Ca2Pd5PtAl4 (Cmmm)

Ca2Pd5PtAl4 was modelled from CaPt3Al2 (P6/mmm; itself a constructed crystal) by replacing 83.3% of the Pt by Pd in an ordered pattern.

Method
r2SCAN: meta-GGA DFT (our DFT code), gave the structure
HSEsol: hybrid DFT (our DFT code), relaxed for itself
SevenNet-0: machine-learned potential, relaxed for itself

Computing times, on virtual CPUs of a shared Intel Xeon server
Method | k-points | One run
r2SCAN (our DFT code) | 6×6×4 | 2.5 min on 1 CPU
TPSS (VASP) | 6×6×4 | not given
HSEsol (our DFT code) | 6×6×4 | 3.1 min on 6 CPUs
SevenNet-0 | n/a | under 1 s on 1 CPU
One run is the wall time to compute the 12-atom cell from scratch, at fixed geometry with those k-points, plus any analysis of its bands, orbitals and charges, which differs between methods.

A machine-learned potential finds that this structure, once disturbed, distorts and gains at least 13 meV per atom. HSEsol tends to make a metal's bands too wide and its moments too large, so a GGA is often nearer to measurement. HSEsol is HSE06's screened hybrid on PBEsol in place of PBE. The density of states is a broadened average over interpolated bands, and can be 20% or more from the value at the Fermi level itself.

Structure
The crystal is orthorhombic (Cmmm). Its primitive cell in POSCAR format:
Ca2Pd5PtAl4
1.0
5.6048 0.0038 0
-2.7992 4.8483 0
0 0 7.8136
Al Ca Pd Pt
4 2 5 1
Direct
0.3312 0.6656 0.9999
0.3312 0.6656 0.5001
0.6688 0.3344 0.9999
0.6688 0.3344 0.5001
0 0 0.0042
0 0 0.4958
0.5 0 0.25
0.5 0 0.75
0.5 0.5 0.25
0.5 0.5 0.75
0 0.5 0.75
0 0.5 0.25

Stability
At 0 K, PBEsol in our DFT code finds no imaginary vibration at the zone centre, though SevenNet-0 finds it unstable, with imaginary vibration at the zone centre (down to 32i cm⁻¹).

Properties
Formation energy (eV/atom): r2SCAN gives −0.928, SevenNet-0 gives −0.887
Volume per atom (Å³): r2SCAN gives 17.70, HSEsol gives 17.34, SevenNet-0 gives 18.08
Bulk modulus (GPa): r2SCAN gives 120, SevenNet-0 gives 110
Density of states within 0.4 eV of E_F (states/eV per atom): r2SCAN gives 0.26, HSEsol gives 0.20

It has no band gap in r2SCAN, and the states at the Fermi level are mainly Al p and Pd d. It has none in HSEsol either. With 8×8×5 k-points in place of 6×6×4, r2SCAN gives a density of states within 0.4 eV of E_F of 0.32 states/eV per atom.